Relaxed surfaces of BaRuO4 (P21/c)

Miller indices refer to the conventional cell with roughly a = 7.4 Å, b = 8.0 Å, c = 9.2 Å, beta = 126.5°. A slab's termination, or an adsorbate's site, needn't be the most stable one. Unless it was free, the lattice is the bulk crystal's, which may come from another functional.

A (010) slab (16 Ba, 64 O and 16 Ru atoms), relaxed in r2SCAN:
96
Lattice="9.0835 0 0 -0.4084 11.6418 0 0 0 31.4072" pbc="T T F"
O 7.464 0.779 7.987
O 2.719 6.6 7.987
O 1.119 1.523 8.899
O 5.456 7.344 8.899
Ru 8.451 1.55 9.205
Ba 1.51 4.477 9.243
Ru 3.706 7.371 9.205
Ba 5.847 10.297 9.243
O 4.135 0.353 9.366
O 8.473 6.174 9.366
O 8.124 3.268 9.529
O 3.378 9.088 9.529
O 3.854 3.335 9.637
O 8.191 9.156 9.637
Ru 4.133 1.763 10.424
Ru 8.471 7.584 10.424
Ba 6.091 4.869 10.525
Ba 1.345 10.69 10.525
O 8.34 0.438 10.609
O 3.594 6.258 10.609
O 5.767 2.03 11.061
O 1.021 7.851 11.062
O 2.984 1.377 11.711
O 7.322 7.199 11.711
O 1.225 4.61 11.847
O 5.563 10.431 11.847
O 7.577 4.072 12.732
O 2.831 9.893 12.732
O 4.883 5.143 13
O 0.137 10.964 13
Ba 7.267 0.945 13.059
Ba 2.521 6.766 13.059
Ru 0.211 4.008 13.168
Ru 4.548 9.829 13.168
O 0.51 2.342 13.635
O 4.848 8.163 13.634
O 5.144 2.338 14.041
O 0.398 8.158 14.04
Ba 2.751 1.001 14.434
Ru 4.752 4.019 14.376
Ba 7.089 6.822 14.434
Ru 0.006 9.84 14.376
O 0.365 5.223 14.46
O 4.703 11.044 14.46
O 3.008 3.954 14.731
O 7.346 9.775 14.73
O 7.702 1.08 15.747
O 5.719 4.741 15.66
O 2.956 6.901 15.747
O 0.973 10.562 15.66
O 1.329 1.867 16.677
O 5.667 7.688 16.677
O 3.972 0.598 16.948
O 8.31 6.419 16.947
Ru 8.669 1.802 17.032
Ba 1.586 4.82 16.973
Ru 3.923 7.623 17.032
Ba 5.924 10.641 16.973
O 8.277 3.483 17.367
O 3.531 9.304 17.367
O 3.827 3.479 17.773
O 8.165 9.3 17.772
Ru 4.127 1.812 18.239
Ru 8.464 7.633 18.239
Ba 6.154 4.876 18.349
Ba 1.408 10.697 18.349
O 8.538 0.678 18.407
O 3.792 6.499 18.407
O 5.844 1.749 18.675
O 1.098 7.57 18.675
O 3.113 1.211 19.56
O 7.45 7.032 19.56
O 1.354 4.443 19.696
O 5.691 10.264 19.696
O 7.655 3.791 20.346
O 2.908 9.612 20.346
O 5.081 5.383 20.799
O 0.335 11.204 20.798
Ba 7.33 0.952 20.882
Ba 2.584 6.773 20.882
Ru 0.204 4.058 20.983
Ru 4.542 9.879 20.983
O 0.484 2.486 21.771
O 4.821 8.307 21.77
O 5.297 2.553 21.878
O 0.551 8.374 21.878
O 0.203 5.468 22.042
O 4.54 11.289 22.042
Ba 2.828 1.344 22.164
Ru 4.969 4.271 22.202
Ba 7.165 7.165 22.164
Ru 0.224 10.092 22.202
O 3.219 4.298 22.508
O 7.557 10.119 22.508
O 5.956 5.042 23.42
O 1.211 10.863 23.42

A (011) slab (16 Ba, 64 O and 16 Ru atoms), relaxed in r2SCAN with the first 44 atoms held:
96
Lattice="11.9894 0 0 -5.4169 12.9457 0 0 0 27.521" pbc="T T F"
Ba 0.344 2.573 11.446
Ba 3.63 9.045 11.446
O 9.8 3.667 11.68
O 1.097 10.14 11.68
O 5.127 6.026 11.799
O -3.576 12.499 11.799
O 2.494 4.287 11.875
O 5.78 10.76 11.875
O 7.281 2.584 12.307
O -1.422 9.057 12.307
O 4.505 0.676 12.448
O 10.528 0.661 12.418
O 1.825 7.134 12.418
O 7.791 7.149 12.448
Ru 2.907 0.238 13.048
Ru 6.193 6.711 13.048
Ba 4.734 3.387 13.121
Ba -3.969 9.86 13.121
O -1.115 6.197 13.232
O 2.171 12.67 13.232
O 2.125 1.771 13.506
O 5.411 8.244 13.506
O -0.351 3.415 14.015
O 2.936 9.888 14.015
O 6.176 5.462 14.289
O -2.527 11.935 14.289
Ba 9.03 1.799 14.4
Ba 0.327 8.272 14.4
Ru -1.132 4.948 14.473
Ru 2.154 11.421 14.473
O 3.236 4.525 15.103
O 9.259 4.51 15.073
O 0.556 10.983 15.073
O 6.522 10.998 15.103
O 6.483 2.602 15.214
O -2.22 9.075 15.214
O 11.27 0.899 15.646
O 2.567 7.372 15.646
O -0.066 5.633 15.722
O 3.22 12.106 15.722
O 3.964 1.519 15.841
O 7.25 7.992 15.841
Ba 1.431 2.614 16.075
Ba 4.717 9.086 16.075
O 4.096 3.597 7.913
O 7.382 10.07 7.913
O 4.607 0.753 8.744
O 7.894 7.226 8.745
Ru 3.959 2.36 9.138
Ru 7.245 8.833 9.138
Ba 5.452 5.643 9.222
Ba -3.251 12.116 9.222
O 2.298 1.959 9.655
O 5.584 8.432 9.655
O 8.37 1.899 9.788
O -0.333 8.372 9.788
O 2.948 6.453 9.938
O 6.235 12.926 9.938
O 7.711 4.748 10.253
O -0.992 11.221 10.253
O 5.03 2.983 10.431
O -3.673 9.457 10.431
O 0.299 5.301 10.637
O 3.585 11.774 10.637
Ba 6.52 0.035 10.768
Ba -2.183 6.508 10.768
Ru 8.243 3.194 10.938
Ru -0.461 9.667 10.938
Ru 1.897 5.829 11.214
Ru 5.183 12.302 11.214
Ru 3.164 5.83 16.307
Ru 6.45 12.303 16.307
Ru 5.521 1.992 16.583
Ru -3.182 8.465 16.583
Ba 7.244 5.151 16.753
Ba -1.46 11.624 16.753
O 4.762 6.358 16.884
O -3.941 12.831 16.884
O 8.734 2.203 17.09
O 0.031 8.675 17.09
O 6.053 0.438 17.268
O -2.65 6.911 17.268
O 2.112 5.206 17.583
O 5.399 11.679 17.583
O 5.394 3.287 17.733
O -3.309 9.76 17.733
O -0.523 3.227 17.866
O 2.763 9.7 17.866
Ba -0.392 6.016 18.299
Ba 2.895 12.489 18.299
Ru 9.805 2.826 18.383
Ru 1.102 9.299 18.383
O 9.157 4.433 18.777
O 0.454 10.906 18.776
O 9.668 1.589 19.608
O 0.965 8.062 19.608

A (021) slab (24 Ba, 96 O and 24 Ru atoms), relaxed in r2SCAN:
144
Lattice="14.5186 0 0 3.6635 16.5361 0 0 0 26.603" pbc="T T F"
O 3.597 12.973 8.009
O 10.857 12.973 8.009
O 6.969 4.538 8.632
O 14.228 4.538 8.632
O 4.63 2.657 8.895
O 11.889 2.657 8.895
O 10.851 16.393 8.992
O 18.11 16.393 8.993
O 4.448 10.172 9.102
O 11.707 10.172 9.102
O 6.598 8.161 9.193
O 13.857 8.161 9.193
O 8.395 14.161 9.216
O 15.654 14.161 9.216
O 8.582 11.488 9.265
O 15.841 11.488 9.265
Ru 9.679 12.919 9.273
Ru 16.938 12.919 9.273
Ba 5.997 12.597 9.621
Ba 13.257 12.597 9.621
Ru 5.804 3.752 9.665
Ru 13.064 3.752 9.665
Ba 2.161 3.896 9.794
Ba 9.42 3.896 9.794
O 2.271 1.331 10.084
O 9.53 1.331 10.084
Ru 5.411 9.063 10.093
Ru 12.67 9.063 10.093
Ba 4.709 0.124 10.158
Ba 11.968 0.123 10.158
Ba 8.986 9.104 10.171
Ba 16.246 9.104 10.171
Ru 1.057 0.038 10.295
Ru 8.316 0.038 10.294
O 4.686 4.829 10.547
O 11.945 4.829 10.547
O 5.819 15.173 10.458
O 13.079 15.173 10.457
O 6.836 2.739 10.717
O 14.095 2.739 10.717
O 3.357 12.965 10.784
O 10.617 12.965 10.784
O 4.154 8.172 10.989
O 11.413 8.172 10.989
O 6.365 10.266 11.036
O 13.624 10.266 11.036
O 1.707 6.313 11.141
O 8.966 6.313 11.141
O 0.159 0.078 11.83
O 7.419 0.078 11.829
O 6.441 12.858 12.321
O 13.7 12.858 12.321
O 8.607 14.948 12.257
O 15.866 14.948 12.257
O 4.521 1.604 12.409
O 11.78 1.604 12.409
O 2.352 3.624 12.429
O 9.611 3.624 12.429
O 6.862 7.767 12.425
O 14.122 7.767 12.425
Ru 7.939 6.37 12.601
Ru 15.198 6.37 12.601
O 9.127 9.938 12.646
O 16.387 9.938 12.646
O 6.831 5.023 12.817
O 14.091 5.023 12.817
Ba 4.323 6.235 12.846
Ba 11.583 6.235 12.846
Ru 7.505 13.975 13.212
Ru 14.764 13.975 13.212
Ba 3.877 14.176 13.174
Ba 11.137 14.176 13.174
Ba 7.045 2.36 13.429
Ba 14.305 2.36 13.429
Ru 3.418 2.561 13.391
Ru 10.677 2.561 13.391
Ba 6.599 10.301 13.757
Ba 13.859 10.301 13.757
O 4.092 11.513 13.786
O 11.351 11.513 13.786
O 1.795 6.598 13.957
O 9.055 6.598 13.957
Ru 2.984 10.166 14.002
Ru 10.243 10.166 14.002
O 4.06 8.769 14.178
O 11.32 8.769 14.178
O 8.571 12.912 14.174
O 15.83 12.912 14.174
O 6.402 14.932 14.194
O 13.662 14.932 14.194
O 2.316 1.589 14.346
O 9.575 1.588 14.346
O 4.482 3.678 14.282
O 11.741 3.678 14.282
O 10.763 16.458 14.774
O 18.023 16.458 14.773
O 9.216 10.223 15.462
O 16.475 10.223 15.462
O 4.558 6.27 15.567
O 11.817 6.27 15.567
O 6.769 8.364 15.614
O 14.028 8.364 15.614
O 7.566 3.571 15.819
O 14.825 3.572 15.819
O 4.087 13.797 15.886
O 11.346 13.797 15.886
O 5.103 1.363 16.146
O 12.363 1.363 16.145
O 6.237 11.707 16.056
O 13.497 11.707 16.056
Ru 9.866 16.498 16.309
Ru 17.125 16.498 16.308
Ba 1.936 7.433 16.432
Ba 9.196 7.432 16.432
Ba 6.214 16.413 16.445
Ba 13.473 16.413 16.445
Ru 5.512 7.473 16.51
Ru 12.771 7.473 16.51
O 8.652 15.205 16.519
O 15.911 15.205 16.519
Ba 8.762 12.64 16.809
Ba 16.022 12.64 16.809
Ru 5.118 12.784 16.937
Ru 12.378 12.784 16.938
Ba 4.925 3.939 16.982
Ba 12.185 3.939 16.982
Ru 1.244 3.617 17.33
Ru 8.504 3.617 17.33
O 2.341 5.048 17.338
O 9.6 5.048 17.338
O 2.528 2.375 17.387
O 9.788 2.375 17.387
O 4.325 8.375 17.41
O 11.584 8.375 17.41
O 6.475 6.364 17.501
O 13.734 6.364 17.501
O 0.072 0.143 17.61
O 7.331 0.143 17.611
O 6.293 13.879 17.708
O 13.552 13.879 17.708
O 3.954 11.998 17.971
O 11.213 11.998 17.97
O 7.325 3.563 18.594
O 14.585 3.563 18.594

A (102) slab (24 Ba, 96 O and 24 Ru atoms), relaxed in r2SCAN with the first 96 atoms held:
144
Lattice="7.8253 0 0 0 21.2345 0 0 0 34.0631" pbc="T T F"
Ba 1.229 0.163 12.737
Ba 2.684 10.78 12.737
Ru 6.497 9.216 12.79
O 7.804 10.399 12.8
Ru 5.241 19.834 12.79
O 3.934 21.016 12.8
O 2.659 2.902 12.88
O 0.947 5.133 12.909
O 2.141 8.055 12.903
O 1.254 13.519 12.88
O 2.966 15.75 12.909
O 1.772 18.672 12.903
O 5.685 4.805 13.69
O 6.879 7.727 13.684
O 5.167 9.958 13.713
O 6.053 15.422 13.69
O 4.859 18.344 13.684
O 6.571 20.575 13.713
O 0.022 2.461 13.793
Ru 1.329 3.644 13.803
O 3.891 13.078 13.793
Ru 2.584 14.261 13.803
Ba 5.142 2.08 13.856
Ba 6.596 12.697 13.856
Ba 1.229 6.982 15.227
Ba 2.684 17.599 15.227
Ru 5.241 5.418 15.28
O 3.934 6.601 15.29
Ru 6.497 16.035 15.28
O 7.804 17.218 15.29
O 2.966 1.335 15.399
O 1.772 4.256 15.393
O 2.659 9.721 15.37
O 0.947 11.952 15.399
O 2.141 14.874 15.393
O 1.254 20.338 15.37
O 6.053 1.007 16.18
O 4.859 3.928 16.174
O 6.571 6.16 16.203
O 5.685 11.624 16.18
O 6.879 14.546 16.174
O 5.167 16.777 16.203
Ba 5.142 8.899 16.346
O 0.022 9.28 16.283
Ru 1.329 10.462 16.293
Ba 6.596 19.516 16.346
O 3.891 19.897 16.283
Ru 2.584 21.08 16.293
Ba 2.684 3.183 17.717
Ba 1.229 13.8 17.717
Ru 6.497 1.62 17.77
O 7.804 2.802 17.78
Ru 5.241 12.237 17.77
O 3.934 13.419 17.78
O 2.141 0.458 17.883
O 1.254 5.922 17.86
O 2.966 8.154 17.889
O 1.772 11.075 17.883
O 2.659 16.54 17.86
O 0.947 18.771 17.889
O 6.879 0.13 18.664
O 5.167 2.361 18.693
O 6.053 7.826 18.67
O 4.859 10.747 18.664
O 6.571 12.979 18.693
O 5.685 18.443 18.67
Ba 6.596 5.101 18.836
O 3.891 5.482 18.773
Ru 2.584 6.664 18.783
Ba 5.142 15.718 18.836
O 0.022 16.099 18.773
Ru 1.329 17.281 18.783
Ba 2.684 10.002 20.207
Ba 1.229 20.619 20.207
Ru 6.497 8.439 20.26
O 7.804 9.621 20.27
Ru 5.241 19.056 20.26
O 3.934 20.238 20.27
O 2.659 2.124 20.35
O 0.947 4.355 20.379
O 2.141 7.277 20.373
O 1.254 12.741 20.35
O 2.966 14.973 20.379
O 1.772 17.894 20.373
O 5.685 4.027 21.16
O 6.879 6.949 21.154
O 5.167 9.18 21.183
O 6.053 14.645 21.16
O 4.859 17.566 21.154
O 6.571 19.798 21.183
Ba 5.142 1.302 21.327
O 0.022 1.683 21.263
Ru 1.329 2.866 21.273
Ba 6.596 11.92 21.327
O 3.891 12.301 21.263
Ru 2.584 13.483 21.273
O 1.145 0.143 8.089
O 2.914 2.468 8.243
O 6.203 2.052 8.676
Ru 2.585 0.834 8.823
O 4.015 21.048 8.806
Ba 6.646 20.649 9.081
Ru 6.508 2.599 10.287
O 7.797 3.814 10.376
Ba 2.6 3.992 10.368
O 2.161 1.31 10.51
O 1.138 6.816 10.455
O 2.74 17.448 10.464
O 2.889 9.21 10.603
O 0.773 19.617 10.603
O 5.159 3.483 11.07
O 3.856 6.421 11.133
Ru 2.523 7.597 11.217
O 6.04 8.715 11.196
O 5.625 19.234 11.168
O 6.747 1.121 11.269
O 7.748 16.976 11.284
Ru 1.314 18.056 11.289
Ba 6.551 5.983 11.464
Ba 5.071 16.687 11.538
Ba 2.754 16.63 22.525
Ba 1.275 6.099 22.6
Ru 5.303 4.485 22.846
O 1.078 10.961 22.794
Ru 6.511 15.261 22.774
O 0.077 16.34 22.779
O 1.786 3.367 22.867
O 3.969 5.661 22.93
O 2.2 14.083 22.895
O 2.667 8.599 22.993
O 4.937 2.872 23.46
O 7.052 13.7 23.461
O 6.687 5.267 23.608
O 5.665 10.773 23.553
O 5.085 15.869 23.599
Ba 5.226 8.09 23.695
O 0.028 8.269 23.687
Ru 1.317 9.483 23.776
Ba 1.179 12.668 24.982
Ru 5.24 11.249 25.24
O 3.81 12.268 25.257
O 1.622 10.03 25.387
O 4.911 9.614 25.82
O 6.68 11.939 25.974

A (100) slab (8 Ba, 32 O and 8 Ru atoms), relaxed in r2SCAN:
48
Lattice="7.8253 0 0 0 9.0835 0 0 0 26.1861" pbc="T T F"
O 5.065 4.028 7.921
O 6.673 8.57 7.921
O 0.129 3.376 8.176
O 3.784 7.918 8.176
Ba 2.755 2.8 8.536
Ba 1.158 7.342 8.536
Ru 6.519 4.097 8.892
Ru 5.219 8.639 8.892
O 4.802 1.282 9.197
O 6.936 5.823 9.197
O 1.671 0.651 9.674
O 2.242 5.193 9.674
O 6.221 3.668 10.598
O 5.517 8.21 10.598
O 2.968 3.073 11.189
O 0.945 7.614 11.189
Ru 1.322 0.273 11.378
Ru 2.591 4.814 11.378
Ba 5.151 1.529 11.904
Ba 6.587 6.07 11.904
O 0.003 1.184 12.079
O 3.91 5.726 12.079
O 2.686 0.344 12.491
O 1.227 4.885 12.491
O 6.598 3.79 13.695
O 5.14 8.331 13.695
O 3.916 2.949 14.108
O 7.822 7.491 14.108
Ba 1.239 2.605 14.282
Ba 2.674 7.146 14.282
Ru 5.235 3.861 14.809
Ru 6.503 8.403 14.809
O 6.88 1.061 14.997
O 4.858 5.603 14.997
O 2.309 0.465 15.588
O 1.604 5.007 15.588
O 5.584 3.482 16.512
O 6.154 8.024 16.512
O 0.889 2.852 16.989
O 3.024 7.394 16.989
Ru 2.607 0.036 17.294
Ru 1.306 4.578 17.294
Ba 6.668 1.333 17.65
Ba 5.07 5.875 17.65
O 4.041 0.758 18.011
O 7.697 5.299 18.011
O 1.153 0.106 18.265
O 2.76 4.647 18.265

A (010) slab (24 Ba, 96 O and 24 Ru atoms), relaxed in r2SCAN with the first 56 atoms held:
144
Lattice="9.0835 0 0 -0.4084 11.6418 0 0 0 39.2325" pbc="T T F"
O 3.041 3.945 14.757
O 7.379 9.766 14.757
O 7.661 1.15 15.725
O 5.76 4.671 15.682
O 2.915 6.971 15.725
O 1.014 10.492 15.682
O 1.297 1.876 16.65
O 5.634 7.696 16.65
Ba 1.572 4.827 16.933
Ba 5.909 10.648 16.933
O 3.988 0.628 16.957
Ru 8.644 1.806 17.032
O 8.326 6.449 16.957
Ru 3.898 7.627 17.032
O 8.285 3.472 17.476
O 3.539 9.293 17.476
O 3.743 3.472 17.844
O 8.081 9.293 17.844
Ru 4.102 1.806 18.288
Ru 8.44 7.627 18.288
O 8.53 0.628 18.362
Ba 6.114 4.827 18.387
O 3.784 6.449 18.362
Ba 1.368 10.648 18.387
O 5.838 1.876 18.67
O 1.092 7.696 18.67
O 3.119 1.15 19.595
O 1.219 4.671 19.638
O 7.457 6.971 19.595
O 5.556 10.492 19.638
O 7.583 3.945 20.563
O 2.837 9.766 20.563
Ba 7.307 0.994 20.845
Ba 2.562 6.815 20.845
Ru 0.235 4.015 20.945
O 4.891 5.193 20.87
Ru 4.573 9.835 20.945
O 0.145 11.014 20.87
O 0.594 2.348 21.388
O 4.932 8.169 21.388
O 5.136 2.348 21.757
O 0.39 8.169 21.757
Ru 4.777 4.015 22.2
Ru 0.031 9.835 22.2
Ba 2.766 0.994 22.3
O 0.349 5.193 22.275
Ba 7.103 6.815 22.3
O 4.687 11.014 22.275
O 3.041 3.945 22.582
O 7.379 9.766 22.582
O 5.76 4.671 23.507
O 1.014 10.492 23.507
O 7.661 1.15 23.551
O 2.915 6.971 23.551
O 1.297 1.876 24.476
O 5.634 7.696 24.476
O 7.472 0.747 7.982
O 2.726 6.568 7.982
O 1.123 1.494 8.896
O 5.46 7.315 8.896
Ru 8.456 1.518 9.202
Ba 1.51 4.446 9.23
Ru 3.71 7.339 9.202
Ba 5.847 10.267 9.23
O 4.128 0.32 9.351
O 8.466 6.141 9.35
O 8.128 3.236 9.525
O 3.382 9.057 9.525
O 3.845 3.3 9.652
O 8.183 9.121 9.652
Ru 4.134 1.72 10.421
Ru 8.471 7.541 10.421
Ba 6.089 4.831 10.526
Ba 1.343 10.652 10.526
O 8.351 0.403 10.605
O 3.605 6.224 10.605
O 5.776 1.984 11.038
O 1.03 7.805 11.038
O 3.002 1.321 11.719
O 7.339 7.141 11.719
O 1.217 4.586 11.831
O 5.555 10.407 11.831
O 7.567 4.002 12.716
O 2.821 9.823 12.715
Ba 7.273 0.913 13.046
O 4.906 5.134 13.025
Ba 2.527 6.734 13.046
O 0.16 10.955 13.025
Ru 0.201 3.972 13.145
Ru 4.539 9.793 13.145
O 0.531 2.311 13.606
O 4.869 8.132 13.606
O 5.14 2.308 14.012
O 0.394 8.129 14.012
Ru 4.782 3.989 14.384
O 0.352 5.183 14.443
Ru 0.036 9.81 14.384
O 4.69 11.004 14.442
Ba 2.757 0.987 14.457
Ba 7.095 6.807 14.457
O 3.985 0.638 24.79
Ru 8.639 1.832 24.849
Ba 1.581 4.834 24.776
O 8.323 6.459 24.79
Ru 3.893 7.653 24.849
Ba 5.918 10.655 24.776
O 8.282 3.513 25.221
O 3.536 9.334 25.221
O 3.806 3.51 25.626
O 8.144 9.331 25.626
Ru 4.136 1.849 26.087
Ru 8.474 7.67 26.087
O 8.515 0.687 26.207
Ba 6.148 4.908 26.187
O 3.769 6.508 26.207
Ba 1.403 10.729 26.187
O 5.854 1.819 26.517
O 1.108 7.64 26.517
O 3.121 1.235 27.402
O 7.458 7.056 27.402
O 1.336 4.5 27.514
O 5.673 10.321 27.514
O 7.645 3.837 28.195
O 2.899 9.658 28.195
O 5.07 5.418 28.628
O 0.324 11.239 28.628
Ba 7.332 0.99 28.706
Ba 2.586 6.81 28.706
Ru 0.204 4.101 28.811
Ru 4.541 9.922 28.811
O 0.492 2.521 29.581
O 4.83 8.342 29.581
O 5.293 2.585 29.707
O 0.547 8.406 29.707
O 0.209 5.501 29.882
O 4.547 11.322 29.882
Ba 2.828 1.375 30.003
Ru 4.966 4.303 30.031
Ba 7.165 7.196 30.003
Ru 0.22 10.124 30.031
O 3.215 4.327 30.337
O 7.553 10.147 30.337
O 5.949 5.074 31.251
O 1.204 10.895 31.251

A (011) slab (24 Ba, 96 O and 24 Ru atoms), relaxed in r2SCAN with the first 64 atoms held:
144
Lattice="11.9894 0 0 -5.4169 12.9457 0 0 0 32.8526" pbc="T T F"
Ru 2.907 0.238 13.048
Ru 6.193 6.711 13.048
Ba 4.734 3.387 13.121
Ba -3.969 9.86 13.121
O -1.115 6.197 13.232
O 2.171 12.67 13.232
O 2.125 1.771 13.506
O 5.411 8.244 13.506
O -0.351 3.415 14.015
O 2.936 9.888 14.015
O 6.176 5.462 14.289
O -2.527 11.935 14.289
Ba 9.03 1.799 14.4
Ba 0.327 8.272 14.4
Ru -1.132 4.948 14.473
Ru 2.154 11.421 14.473
O 3.236 4.525 15.103
O 9.259 4.51 15.073
O 0.556 10.983 15.073
O 6.522 10.998 15.103
O 6.483 2.602 15.214
O -2.22 9.075 15.214
O 11.27 0.899 15.646
O 2.567 7.372 15.646
O -0.066 5.633 15.722
O 3.22 12.106 15.722
O 3.964 1.519 15.841
O 7.25 7.992 15.841
Ba 1.431 2.614 16.075
Ba 4.717 9.086 16.075
Ru 3.128 5.829 16.284
Ru 6.414 12.302 16.284
Ru 5.528 1.95 16.569
Ru -3.175 8.423 16.569
Ba 7.226 5.166 16.777
Ba -1.477 11.638 16.777
O 4.693 6.26 17.012
O -4.01 12.733 17.012
O 8.723 2.146 17.131
O 0.02 8.619 17.131
O 6.09 0.408 17.207
O -2.613 6.881 17.207
O 2.173 5.177 17.638
O 5.46 11.65 17.638
O 5.42 3.254 17.75
O -3.283 9.727 17.75
O -0.603 3.269 17.779
O 2.684 9.742 17.779
Ru 9.789 2.831 18.379
Ru 1.085 9.304 18.379
Ba -0.373 5.98 18.452
Ba 2.913 12.453 18.452
O 2.481 2.317 18.563
O 5.767 8.79 18.563
O 9.007 4.364 18.837
O 0.304 10.837 18.837
O 6.531 6.008 19.347
O -2.172 12.481 19.347
O 9.771 1.582 19.621
O 1.068 8.055 19.621
Ba 3.922 4.392 19.732
Ba 7.209 10.865 19.732
Ru 2.464 1.069 19.805
Ru 5.75 7.541 19.805
O 4.094 3.607 7.933
O 7.38 10.08 7.933
O 4.597 0.755 8.731
O 7.883 7.227 8.731
Ru 3.973 2.364 9.152
Ba 5.456 5.664 9.207
Ru 7.259 8.837 9.152
Ba -3.247 12.137 9.207
O 8.271 1.888 9.744
O 2.318 1.963 9.689
O -0.432 8.361 9.744
O 5.604 8.436 9.689
O 11.673 0.031 9.897
O 2.97 6.504 9.897
O 7.687 4.747 10.225
O -1.016 11.22 10.225
O 5.047 2.961 10.452
O 0.303 5.31 10.542
O -3.656 9.435 10.452
O 3.59 11.783 10.542
Ba -2.194 6.465 10.737
Ba 1.092 12.938 10.737
Ru 8.238 3.189 10.892
Ru -0.465 9.662 10.892
Ru 1.877 5.877 11.136
Ru 5.164 12.35 11.136
O 9.862 3.7 11.449
O 1.158 10.173 11.449
Ba 0.368 2.608 11.46
Ba 3.654 9.081 11.46
O 5.159 5.989 11.797
O -3.544 12.462 11.797
O 2.491 4.381 11.872
O 5.778 10.854 11.872
O 10.458 0.711 12.33
O 7.343 2.652 12.333
O 1.755 7.184 12.33
O -1.36 9.125 12.333
O 4.515 0.651 12.461
O 7.801 7.124 12.461
O 0.855 0.656 20.392
O 4.142 7.129 20.392
O 6.901 0.595 20.523
O 1.313 5.127 20.52
O -1.802 7.068 20.523
O 4.599 11.6 20.52
O 6.165 3.398 20.981
O -2.538 9.871 20.981
O 3.497 1.79 21.055
O 6.783 8.263 21.055
O -1.205 4.08 21.403
Ba 8.288 5.171 21.392
O 2.081 10.552 21.403
Ba -0.415 11.644 21.392
Ru 6.779 1.902 21.716
Ru -1.924 8.375 21.716
Ru 0.419 4.59 21.961
Ru 3.705 11.063 21.961
Ba 10.85 1.315 22.116
Ba 2.147 7.787 22.116
O 8.353 2.469 22.31
O -0.35 8.942 22.31
O 3.609 4.818 22.401
O 6.896 11.29 22.401
O 0.97 3.032 22.628
O 4.256 9.505 22.628
O 5.687 1.276 22.956
O -3.017 7.749 22.956
O 0.385 5.891 23.108
O 3.672 12.364 23.108
O 6.339 5.816 23.163
O -2.364 12.289 23.163
Ba 3.2 2.115 23.646
Ba 6.487 8.588 23.646
Ru 4.683 5.415 23.701
Ru -4.02 11.888 23.701
O 0.774 0.552 24.121
O 4.06 7.025 24.122
O 4.563 4.172 24.919
O -4.14 10.645 24.919
